Relaxed structures: Be3Pt on amorphous HfO2

The learned potential PET-MAD made the oxide and the electrode by melting and quenching. DFT then relaxed the atoms toward forces of 0.1 eV/Å.

A periodic stack of oxide and electrode (Be92Hf42O84Pt31), relaxed in r2SCAN:
249
Lattice="10.5 0 0 0 10.5 0 0 0 26.653" pbc="T T T"
Hf 5.852 4.626 0.23
O 9.011 8.733 0.247
O 4.707 0.5 0.28
Hf 3.291 2.037 0.558
Hf 3.584 7.457 0.677
O 1.436 1.248 0.807
Hf 7.518 7.447 0.897
O 7.299 0.132 1.19
O 9.201 3.178 1.215
O 9.469 6.333 1.154
O 4.414 5.71 1.416
O 5.605 8.135 1.403
O 1.903 6.458 1.462
O 0.696 9.471 1.642
O 3.264 9.061 1.819
O 7.13 5.638 1.884
Hf 7.513 2.254 1.973
O 5.727 3.425 2.011
Hf 5.239 10.095 2.034
O 3.045 3.3 2.055
Hf 9.286 9.787 2.116
Hf 9.234 4.865 2.546
O 3.584 0.919 2.676
O 8.186 8.224 2.741
O 9.015 1.088 2.919
O 0.596 4.086 2.852
Hf 2.599 5.108 2.875
Hf 1.948 10.174 3.134
O 6.123 1.206 3.264
Hf 5.607 5.393 3.282
O 7.926 3.624 3.444
Hf 4.47 2.666 3.648
O 3.806 6.42 3.946
O 5.21 9.444 3.954
O 0.025 9.555 4.081
O 1.118 1.342 4.193
O 9.311 6.132 4.201
O 6.277 6.983 4.516
Hf 0.951 3.26 4.674
O 3 3.682 4.749
O 1.328 5.468 4.725
Hf 8.109 7.724 4.702
O 5.777 4.033 4.771
O 2.601 9.074 4.784
Hf 9.41 0.868 4.921
O 8.011 9.755 4.866
Hf 4.492 7.956 5.113
Hf 6.173 0.238 5.24
O 9.585 3.086 5.364
O 7.615 1.616 5.517
O 4.693 1.592 5.573
Hf 7.466 3.608 5.82
Hf 0.976 9.001 6.048
Hf 2.822 5.192 6.235
Hf 10.227 5.796 6.163
O 9.574 7.877 6.282
O 8.077 5.573 6.387
O 5.77 9.069 6.432
O 10.319 0.11 6.52
O 4.241 6.597 6.584
O 1.429 7.035 6.617
O 1.024 4.16 6.711
Be 4.711 2.202 7.008
Be 9.325 8.034 7.849
Be 6.519 8.847 7.773
Be 7.777 5.976 7.943
Be 4.651 6.195 8.001
Be 10.159 0.192 8.062
Be 1.176 3.691 8.236
Be 1.353 7.339 8.208
Pt 6.546 2.911 8.321
Be 2.622 1.764 8.361
Pt 3.85 3.859 8.431
Pt 2.118 9.697 8.612
Be 6.633 0.644 8.695
Be 8.39 4.073 8.836
Pt 10.045 5.767 9.012
Pt 8.277 9.645 9.108
Be 8.564 1.676 9.204
Be 2.244 5.616 9.17
Be 4.478 9.271 9.202
Be 6.129 4.968 9.264
Be 3.178 7.563 9.299
Pt 4.48 0.954 9.416
Pt 0.618 1.71 9.415
Pt 6.124 7.317 9.368
Be 0.094 8.96 9.565
Be 8.664 7.486 9.83
Be 10.097 3.598 9.939
Be 4.157 5.645 10.067
Be 2.694 3.153 10.285
Be 5.05 3.574 10.541
Be 2.385 0.845 10.606
Be 7.908 5.652 10.646
Be 6.229 9.73 10.616
Be 6.183 1.655 10.764
Be 1.18 4.839 10.793
Be 0.335 6.855 10.817
Be 2.121 8.938 10.776
Pt 7.758 3.372 10.943
Be 4.599 7.91 11.1
Be 9.679 1.985 11.322
Be 9.127 9.013 11.424
Pt 2.542 6.649 11.495
Be 6.964 7.67 11.513
Be 4.184 10.254 11.513
Pt 0.493 10.428 11.629
Pt 8.006 0.527 11.663
Pt 5.629 5.689 11.795
Be 9.65 4.54 12.012
Pt 4.054 2.076 12.089
Pt 1.089 2.938 12.076
Be 3.637 4.43 12.423
Pt 8.976 6.908 12.419
Be 0.661 8.162 12.472
Be 5.993 3.364 12.566
Be 3.101 8.668 12.623
Be 6.039 0.809 12.783
Be 2.238 0.748 12.878
Be 7.58 4.933 12.899
Be 5.334 8.956 12.932
Be 1.323 5.1 13.015
Be 8.358 2.725 13.1
Be 7.511 9.123 13.167
Be 4.184 6.691 13.287
Be 0.055 1.282 13.642
Be 6.502 7.122 13.671
Be 4.233 0.347 13.838
Be 2.099 7.032 13.795
Be 8.224 0.695 13.914
Be 2.501 2.763 13.855
Pt 9.72 9.419 13.923
Be 5.549 5.017 14.023
Be 10.388 3.51 14.096
Be 9.28 5.467 14.323
Be 1.511 9.346 14.321
Be 4.705 2.676 14.361
Be 0.006 7.366 14.543
Pt 3.208 4.919 14.719
Be 7.027 3.559 14.805
Pt 3.771 8.593 14.761
Be 8.293 7.779 14.904
Pt 6.33 1.002 15.11
Be 6.14 8.965 15.148
Be 0.905 5.514 15.25
Pt 2.401 0.809 15.293
Pt 8.953 2.243 15.538
Be 4.89 6.655 15.49
Pt 7.102 5.813 15.621
Be 10.465 0.304 15.692
Be 8.169 10.032 15.771
Be 2.694 6.939 15.867
Be 3.034 2.932 15.963
Be 5.029 4.291 16.016
Be 4.431 10.398 15.951
Be 10.069 4.14 16.194
Be 0.712 2.253 16.327
Be 9.435 6.435 16.322
Be 9.906 8.726 16.422
Be 2.366 8.964 16.779
Be 6.898 2.36 16.879
Be 8.143 4.093 16.999
Pt 1.635 4.232 17.076
Be 4.67 8.45 17.103
Pt 4.669 1.78 17.216
Pt 7.397 8.29 17.229
Be 6.229 10.302 17.159
Pt 1.054 7.044 17.345
Be 9.44 1.262 17.638
Pt 1.1 0.221 17.71
Pt 3.745 5.986 17.653
Be 5.833 6.649 17.682
Be 2.361 2.018 17.828
Be 3.762 3.761 18.02
Pt 6.076 4.319 18.004
Be 7.785 6.1 17.993
Be 3.481 10.45 17.959
Pt 9.776 5.257 18.323
Be 9.36 7.686 18.364
Be 0.816 8.756 18.598
Be 3.336 7.833 18.849
Be 1.703 5.467 18.939
O 8.817 1.266 19.094
Be 5.521 2.413 19.089
Be 7.979 4.378 19.249
Be 6.586 8.685 19.199
O 10.152 8.607 19.685
Hf 10.334 0.172 20.052
O 3.576 7.701 20.429
O 5.826 1.903 20.516
O 1.624 5.414 20.508
O 7.813 3.911 20.699
Hf 10.439 6.739 20.75
O 6.245 9.018 20.651
Hf 7.848 1.941 20.77
Hf 3.888 5.66 20.905
O 3.312 3.67 20.98
O 3.482 0.235 21.05
O 8.48 7.287 21.196
O 10.118 2.236 21.359
O 8.585 10.465 21.358
O 5.743 5.792 21.513
Hf 1.172 3.634 21.575
Hf 4.372 9.114 21.608
Hf 4.201 2.04 21.808
O 0.653 10.472 21.919
O 9.857 5.1 22.004
Hf 7.658 5.538 21.952
O 0.91 7.482 22.223
Hf 7.614 8.802 22.272
O 2.239 2.121 22.605
O 7.716 1.889 22.813
O 3.327 5.938 22.891
Hf 9.639 0.916 23.088
O 2.969 8.807 23.13
Hf 2.203 0.195 23.25
O 5.718 8.826 23.225
O 4.348 0.563 23.325
O 4.932 3.166 23.359
O 1.327 4.336 23.426
O 7.521 7.057 23.413
O 7.837 4.442 23.694
Hf 1.977 7.141 23.834
O 8.534 9.847 23.859
Hf 9.898 4.682 24.095
Hf 6.666 2.808 24.329
O 0.519 0.152 24.424
O 9.779 2.542 24.503
Hf 3.264 4.231 24.627
O 0.014 6.575 24.566
Hf 5.942 7.09 24.635
O 6.492 0.862 24.995
O 5.052 5.325 25
Hf 4.828 10.087 25.051
O 2.821 0.091 25.334
O 2.456 5.817 25.525
O 4.252 8.062 25.478
O 6.643 8.746 25.744
O 2.04 2.958 25.764
Hf 7.974 10.223 25.829
O 1.602 8.155 25.96
O 4.462 3.263 26.075
O 10.459 4.557 26.061
O 7.041 6.186 26.076
O 7.113 3.17 26.293
Hf 1.066 10.066 26.309
Hf 0.055 2.568 26.465
O 9.663 0.644 26.598
Hf 0.536 6.43 26.575

A periodic stack of oxide and electrode (Be92Hf42O84Pt31), relaxed in r2SCAN:
249
Lattice="10.5 0 0 0 10.5 0 0 0 27.101" pbc="T T T"
Hf 6.162 4.483 0.154
Hf 0.433 8.168 0.219
Hf 1.281 1.538 0.343
Hf 2.378 5.281 0.342
Hf 4.831 0.328 0.441
O 8.256 5.709 0.583
Hf 7.988 1.71 0.705
O 9.953 2.641 0.667
O 5.971 2.575 1.001
O 1.397 9.928 1.011
O 9.305 0.317 1.343
O 1.859 7.327 1.487
O 0.446 4.869 1.579
O 6.69 0.237 1.694
O 7.198 7.862 1.726
O 9.73 7.896 1.803
O 4.208 9.533 2.086
O 6.24 4.968 2.221
O 1.442 2.194 2.258
O 2.956 5.164 2.256
O 8.122 2.965 2.4
Hf 8.527 9.408 2.427
Hf 7.817 6.146 2.588
Hf 2.359 9.054 2.64
Hf 10.136 3.228 2.747
O 4.465 1.551 2.869
Hf 6.068 3.018 3.091
Hf 1.37 5.85 3.191
O 9.489 5.16 3.526
Hf 5.536 10.376 3.584
O 1.968 0.189 3.774
Hf 2.749 2.308 3.789
O 7.228 9.446 4.032
O 1.425 3.919 4.055
O 1.778 7.679 4.12
O 9.757 9.543 4.088
O 4.497 3.581 4.348
O 6.672 1.546 4.387
O 9.722 2.054 4.396
O 7.844 6.987 4.417
O 4.586 9.344 4.926
O 7.244 4.186 4.986
Hf 0.387 0.466 5.052
Hf 8.965 5.586 5.444
O 0.668 5.69 5.486
O 1.784 1.957 5.568
Hf 8.35 8.919 5.636
Hf 7.973 2.305 5.864
O 5.344 6.279 5.947
Hf 5.238 4.321 6.079
O 9.493 7.377 6.24
O 8.846 0.387 6.254
Hf 1.308 3.841 6.32
Hf 1.097 7.541 6.328
O 9.507 3.793 6.407
Hf 4.935 8.093 6.468
O 0.793 9.602 6.452
O 3.297 3.98 6.645
O 6.198 2.666 6.818
O 2.988 7.991 6.78
O 6.713 9.049 6.809
Be 8.928 0.241 7.856
Be 9.444 3.831 7.986
Be 0.708 9.617 8.039
Be 3.265 3.837 8.235
Be 2.888 7.885 8.349
Be 6.355 2.708 8.365
Be 6.866 9.052 8.4
Pt 1.666 5.756 8.695
Pt 1 3.12 8.943
Pt 9.134 8.629 8.9
Be 0.249 1.033 9.057
Pt 8.491 2.071 9.118
Be 0.803 7.78 9.076
Be 3.899 5.997 9.168
Be 5.154 4.231 9.437
Pt 7.65 4.797 9.361
Be 9.47 6.288 9.373
Be 4.591 10.324 9.378
Be 2.399 1.37 9.545
Be 7.277 7.125 9.46
Pt 5.008 8.081 9.459
Be 6.497 1.004 9.815
Pt 4.46 2.137 10.018
Pt 2.359 9.56 9.955
Be 9.72 4.034 10.126
Be 8.455 10.454 10.098
Be 0.133 9.585 10.327
Be 2.909 4.03 10.378
Be 2.342 7.256 10.477
Be 6.713 3.077 10.589
Be 6.003 5.822 10.552
Be 1.13 5.311 10.942
Be 9.819 1.652 10.951
Be 8.366 8.315 11.077
Be 6.2 9.741 11.158
Pt 10.492 7.275 11.326
Be 3.667 0.311 11.364
Be 8.238 5.893 11.413
Pt 3.98 6.06 11.568
Be 3.913 8.557 11.648
Be 1.251 0.715 11.719
Be 4.778 3.837 11.691
Pt 0.803 3.153 11.831
Pt 7.733 1.306 12.003
Be 3.091 2.323 12.018
Pt 6.454 7.559 12.044
Be 5.354 1.599 12.113
Be 8.863 3.476 12.104
Be 1.471 9 12.204
Pt 9.672 9.75 12.419
Be 2.494 4.398 12.692
Be 2.1 6.836 12.73
Be 10.245 5.517 12.793
Be 6.668 3.252 12.873
Be 10.076 1.531 13.047
Be 5.851 5.395 13.027
Be 8.695 7.374 13.086
Pt 5.03 9.842 13.236
Be 2.707 0.032 13.261
Be 7.421 9.336 13.299
Be 4.597 7.462 13.527
Be 1.782 2.052 13.819
Pt 8.053 4.889 13.813
Be 3.67 5.571 13.823
Be 0.37 7.753 13.842
Be 8.371 2.494 14.041
Pt 4.583 3.346 14.015
Be -0.001 3.745 13.981
Be 6.53 1.206 14.052
Be 4.077 1.257 14.107
Be 0.602 10.228 14.144
Pt 2.557 8.615 14.326
Be 8.769 0.281 14.392
Be 7.094 7.297 14.639
Pt 1.355 5.619 14.667
Be 9.531 6.047 15.061
Pt 9.156 8.459 15.235
Be 6.635 3.459 15.291
Pt 5.411 5.809 15.257
Pt 10.421 1.805 15.38
Be 2.198 0.489 15.479
Be 4.253 10.052 15.52
Be 3.362 4.614 15.65
Be 3.126 6.783 15.575
Pt 6.699 9.94 15.602
Be 8.885 3.671 15.728
Be 4.996 8.02 15.693
Be 3.572 2.422 15.904
Be 1.026 8.977 15.942
Be 7.926 1.616 15.992
Be 1.07 3.721 16.043
Be 5.609 1.416 16.1
Be 7.573 5.355 16.328
Be 0.275 6.956 16.503
Be 9.827 10.462 16.58
Be 1.847 5.457 17.153
Pt 3.132 8.453 17.23
Be 1.645 1.887 17.258
Be 8.751 7.115 17.344
Be 5.55 4.584 17.388
Pt 9.858 4.971 17.406
Be 4.064 6.1 17.357
Be 7.774 9.103 17.413
Pt 3.822 0.836 17.483
Be 9.678 2.53 17.485
Pt 6.359 7.192 17.489
Be 5.334 9.438 17.457
Pt 3.184 3.728 17.743
Be 6.843 0.673 17.797
Pt 7.421 3.189 17.819
Be 1.667 10.311 17.796
Pt 10.37 8.752 17.993
Be 5.237 2.55 18.138
Be 0.979 3.606 18.379
Be 7.482 5.412 18.578
Be 0.142 6.531 18.769
Be 4.501 7.831 18.893
Pt 0.128 1.074 18.99
Be 1.978 8.503 19.098
Be 8.752 9.997 19.153
Be 2.548 2.147 19.298
Be 8.082 1.595 19.44
Be 9.506 3.552 19.408
O 7.264 5.699 20.131
O 0.508 6.337 20.245
Hf 6.864 7.67 20.165
O 4.837 7.863 20.372
O 8.4 9.052 20.502
O 1.875 8.744 20.596
Hf 10.348 8.292 20.733
O 2.828 2.027 20.841
O 7.363 1.714 20.938
O 9.349 4.084 20.892
Hf 7.228 3.83 20.951
Hf 1.859 0.206 21.194
O 5.229 3.303 21.433
O 3.852 10.265 21.68
O 6.328 9.838 21.78
O 10.428 10.019 21.804
Hf 0.272 5.267 21.897
Hf 8.375 0.12 22.025
Hf 5.314 1.205 21.979
O 2.483 5.465 22.003
Hf 3.224 3.56 22.19
O 6.571 7.176 22.211
O 9.574 7.1 22.252
Hf 4.75 8.518 22.355
O 1.11 3.386 22.541
O 7.46 4.296 22.962
O 1.749 0.673 23.164
O 9.202 1.683 23.171
O 4.102 2.028 23.434
O 6.772 1.192 23.46
O 2.842 8.277 23.464
O 8.501 9.419 23.692
Hf 6.692 6.048 23.818
O 0.624 6.103 23.822
O 4.717 6.686 23.848
Hf 0.418 2.126 23.919
Hf 2.61 6.199 23.977
O 4.992 9.513 24.141
O 3.207 4.231 24.196
Hf 9.674 7.665 24.287
Hf 7.803 2.777 24.571
Hf 2.257 9.861 24.673
O 9.755 3.498 24.894
O 6.755 7.919 24.873
Hf 6.852 10.108 24.885
O 8.448 6.164 24.967
O 5.976 3.852 25.083
O 0.821 8.633 25.159
Hf 4.213 2.817 25.415
O 1.014 0.929 25.522
Hf 4.689 7.942 25.625
O 8.039 1.065 25.805
O 5.439 1.151 25.796
O 3.059 6.651 25.959
O 9.113 8.473 26.248
O 3.48 9.513 26.265
O 7.905 3.529 26.57
O 1.447 3.651 26.586
O 0.44 6.255 26.56
O 5.774 6.392 26.585
Hf 9.893 4.505 26.712
O 6.051 9.235 26.707
Hf 7.52 7.463 26.829
O 4.144 4.255 26.922
O 3.271 1.635 27.051

A periodic stack of oxide and electrode (Be92Hf42O84Pt31), relaxed in r2SCAN:
249
Lattice="10.5 0 0 0 10.5 0 0 0 26.8293" pbc="T T T"
O 9.509 0.208 0.047
Hf 2.603 1.938 0.14
O 6.692 0.638 0.152
O 6.132 4.796 0.166
O 1.66 5.932 0.246
O 3.981 3.502 0.333
O 8.283 3.342 0.544
Hf 6.294 2.733 0.807
O 1.28 8.458 0.753
O 9.801 5.464 0.967
O 4.114 8.417 1
Hf 5.721 6.697 1.089
Hf 5.12 10.224 1.087
O 9.355 8.253 1.288
O 6.666 8.727 1.29
O 2.025 0.474 1.543
Hf 0.044 10.048 1.618
Hf 10.391 3.618 1.727
O 4.904 1.573 1.869
O 1.997 2.989 1.908
Hf 0.466 6.891 1.855
O 7.474 6.032 1.97
O 3.882 6.217 1.994
O 10.262 1.626 2.171
O 5.531 4.068 2.43
Hf 3.532 4.286 2.478
O 8.61 10.123 2.748
O 7.223 2.187 2.771
O 0.969 5.104 2.892
Hf 7.936 8.16 2.885
Hf 3.914 8.111 3.186
O 4.812 9.957 3.184
O 1.873 7.971 3.28
O 9.126 3.619 3.385
O 5.814 7.378 3.364
Hf 1.916 1.355 3.456
Hf 7.265 4.401 3.476
O 9.773 7.37 3.663
O 0.349 10.357 3.731
Hf 8.986 1.364 3.826
Hf 5.604 1.533 3.876
O 3.64 2.444 3.983
O 3.202 4.892 4.385
O 0.856 2.606 4.544
O 7.507 5.915 4.711
O 2.599 10.347 4.743
O 7.207 0.664 4.785
O 6.023 3.441 4.864
Hf 1.013 4.565 4.907
O 7.715 8.469 4.869
Hf 1.061 8.857 4.939
O 4.059 7.887 5.267
Hf 9.272 6.717 5.625
O 1.092 6.774 5.579
Hf 6.118 7.218 5.633
Hf 4.217 3.622 5.786
O 9.825 4.872 5.815
O 9.418 0.94 5.916
O 4.85 1.355 5.94
Hf 3.98 10.01 6.228
O 4.87 5.593 6.349
O 9.868 8.757 6.338
Hf 7.958 9.966 6.264
O 5.925 9.268 6.458
O 2.233 4.58 6.606
Hf 2.876 6.673 6.65
O 2.205 8.781 6.684
O 7.748 6.966 6.907
Be 9.889 1.223 7.367
Be 5.362 1.611 7.491
Be 5.191 5.363 7.911
Be 9.94 9.118 7.913
Be 1.954 9.629 7.963
Be 5.859 9.138 8.055
Be 2.217 4.394 8.164
Pt 7.733 1.692 8.43
Be 7.859 7.186 8.405
Pt 4.12 3.21 8.565
Be 6.335 3.48 8.697
Pt 3.683 0.42 8.777
Be 8.5 3.868 8.814
Be 3.929 8.71 9.145
Pt 7.886 9.419 9.129
Pt 5.613 7.223 9.246
Pt 0.471 0.14 9.277
Be 0.816 6.269 9.286
Pt 2.936 6.385 9.257
Be 5.907 0.558 9.399
Be 1.889 2.195 9.388
Be 9.864 2.239 9.372
Be 7.068 5.311 9.612
Be 4.909 4.968 9.948
Be 9.757 8.034 9.947
Pt 9.372 5.631 10.031
Be 1.795 8.56 9.961
Be 2.769 4.148 10.273
Be 0.538 3.982 10.442
Be 7.196 2.168 10.508
Be 7.668 7.305 10.457
Be 8.899 0.453 10.562
Be 4.035 2.022 10.638
Be 2.21 0.431 10.835
Be 4.423 10.297 10.935
Be 3.963 7.592 11.076
Be 0.087 1.526 11.306
Be 9.014 3.518 11.261
Be 5.997 8.541 11.315
Be 5.942 6.338 11.356
Pt 0.916 7.128 11.481
Be 0.35 9.569 11.466
Pt 6.742 0.18 11.571
Pt 6.181 3.925 11.575
Be 8.33 9.011 11.655
Be 1.889 2.609 11.848
Be 7.905 5.493 11.808
Be 9.314 7.111 12.03
Be 4.054 5.533 12.101
Pt 2.667 9.096 12.208
Pt 1.954 4.751 12.349
Be 5.563 1.869 12.425
Be 10.089 5.091 12.543
Be 7.911 2.052 12.587
Be 7.279 7.365 12.631
Be 4.043 3.396 12.684
Pt 3.404 1.185 12.788
Pt 9.419 0.123 12.974
Be 4.842 9.836 13.021
Be 1.158 0.791 13.227
Pt 4.937 7.426 13.221
Be 8.149 4.058 13.416
Be 6.203 5.441 13.417
Be 2.575 6.969 13.446
Pt 10.28 2.798 13.452
Be 6.847 9.186 13.463
Be 0.811 9.081 13.67
Be 8.547 6.15 13.769
Be 8.905 8.415 13.778
Be 6.651 0.748 13.946
Be 2.601 2.699 14.295
Pt 6.172 3.103 14.324
Pt 0.267 6.874 14.366
Be 1.287 4.535 14.529
Pt 3.849 5.039 14.454
Be 3.014 10.053 14.48
Be 4.567 1.242 14.827
Be 8.34 2.205 14.841
Be 6.656 7.416 14.805
Be 9.558 4.506 15.069
Be 10.034 0.824 15.278
Be 7.442 5.271 15.251
Pt 5.284 9.491 15.297
Pt 8.104 10.078 15.384
Be 1.812 8.432 15.493
Be 10.155 9.008 15.641
Be 2.327 6.198 15.695
Be 4.46 7.087 15.697
Be 8.653 7.251 15.651
Be 0.891 2.627 15.761
Be 1.416 0.002 15.938
Be 6.637 1.265 16.078
Be 5.378 4.881 16.137
Be 2.889 3.905 16.176
Be 5.018 2.706 16.391
Pt 3.004 1.54 16.581
Be 0.415 7.214 16.632
Pt 7.587 3.552 16.686
Be 3.282 9.568 16.685
Pt 0.678 4.972 16.812
Be 6.862 8.774 16.849
Pt 6.62 6.516 17.149
Be 8.531 1.596 17.232
Be 8.86 5.503 17.183
Be 4.973 0.372 17.27
Be 9.781 3.352 17.384
Pt 2.66 7.472 17.538
Be 9.356 10.17 17.532
Be 4.861 8.272 17.587
Be 0.823 9.094 17.637
Pt 0.362 1.299 17.727
Pt 9.049 8.004 17.681
Be 1.749 3.175 17.852
Be 4.542 6.045 18.043
Be 2.572 5.263 18.106
Be 6.322 2.108 18.159
Pt 4.219 3.704 18.247
Pt 7.226 0.027 18.296
Be 2.399 0.344 18.502
Be 6.369 4.453 18.47
Be 0.101 6.465 18.559
Be 7.02 8.241 18.938
Be 9.076 0.958 19.411
O 7.189 4.393 19.824
O 2.555 0.635 20.028
O 10.174 6.181 19.994
Hf 0.985 1.887 20.44
O 7.086 7.733 20.405
Hf 8.107 6.007 20.455
O 5.056 9.678 20.809
O 9.55 1.434 20.875
O 1.404 3.769 20.905
Hf 5.775 3.888 21.286
O 4.208 2.576 21.432
Hf 3.894 0.527 21.533
Hf 0.744 5.611 21.615
Hf 6.49 8.949 21.911
O 6.783 5.473 22.035
O 2.742 5.865 21.996
O 8.483 9.687 21.996
O 9.256 5.366 22.093
O 7.216 2.878 22.261
O 2.608 9.464 22.288
O 1.928 1.669 22.44
Hf 8.31 1.128 22.629
Hf 2.781 3.601 22.741
O 0.629 7.491 22.668
O 6.359 0.368 22.829
Hf 2.83 7.579 23.075
O 4.933 7.857 23.086
O 4.65 4.291 23.263
O 0.961 4.452 23.348
O 7.683 7.721 23.309
Hf 8.174 4.41 23.413
Hf 9.584 8.623 23.365
O 10.42 0.067 23.71
O 4.014 0.777 23.712
O 9.219 2.642 23.838
Hf 2.1 0.107 23.919
Hf 6.206 7.221 24.561
O 8.039 0.552 24.727
O 6.809 5.195 24.687
O 2.288 6.384 24.699
O 2.554 8.843 24.846
Hf 5.766 0.67 24.851
O 2.774 3.554 24.919
O 9.453 5.104 25.047
Hf 9.918 1.427 25.33
Hf 4.769 4.326 25.34
Hf 1.038 4.825 25.322
O 9.351 8.485 25.263
O 6.154 9.176 25.342
O 5.896 2.636 25.462
O 1.422 1.026 25.574
O 4.639 6.528 25.924
O 4.091 0.609 26.358
O 7.301 7.143 26.357
Hf 2.71 7.549 26.42
O 0.489 3.119 26.512
Hf 7.995 9.286 26.473
Hf 8.164 5.273 26.648
